Relaxed crystal structures

Sr2GaN (Pnma), relaxed in HSE06:
{"group": "Pnma", "cell": {"a": 7.168, "b": 5.334, "c": 10.263}, "sites": [["Sr", "4c", 0.05, 0.25, 0.2175], ["Sr", "4c", 0.1468, 0.25, 0.5726], ["Ga", "4c", 0.1887, 0.25, 0.924], ["N", "4c", 0.3474, 0.25, 0.077]]}

Sr2GaN (Cmcm), relaxed in HSE06:
{"group": "Cmcm", "cell": {"a": 3.702, "b": 20.998, "c": 5.103}, "sites": [["Sr", "4c", 0, 0.7178, 0.25], ["Sr", "4c", 0, 0.8863, 0.25], ["Ga", "4c", 0, 0.5296, 0.25], ["N", "4c", 0, 0.3048, 0.25]]}

Hf2GaN (P63/mmc), relaxed in HSE06:
{"group": "P6_3/mmc", "cell": {"a": 3.208, "c": 13.881}, "sites": [["Hf", "4f", "1/3", "2/3", 0.5905], ["Ga", "2c", "1/3", "2/3", 0.25], ["N", "2a", 0, 0, 0]]}
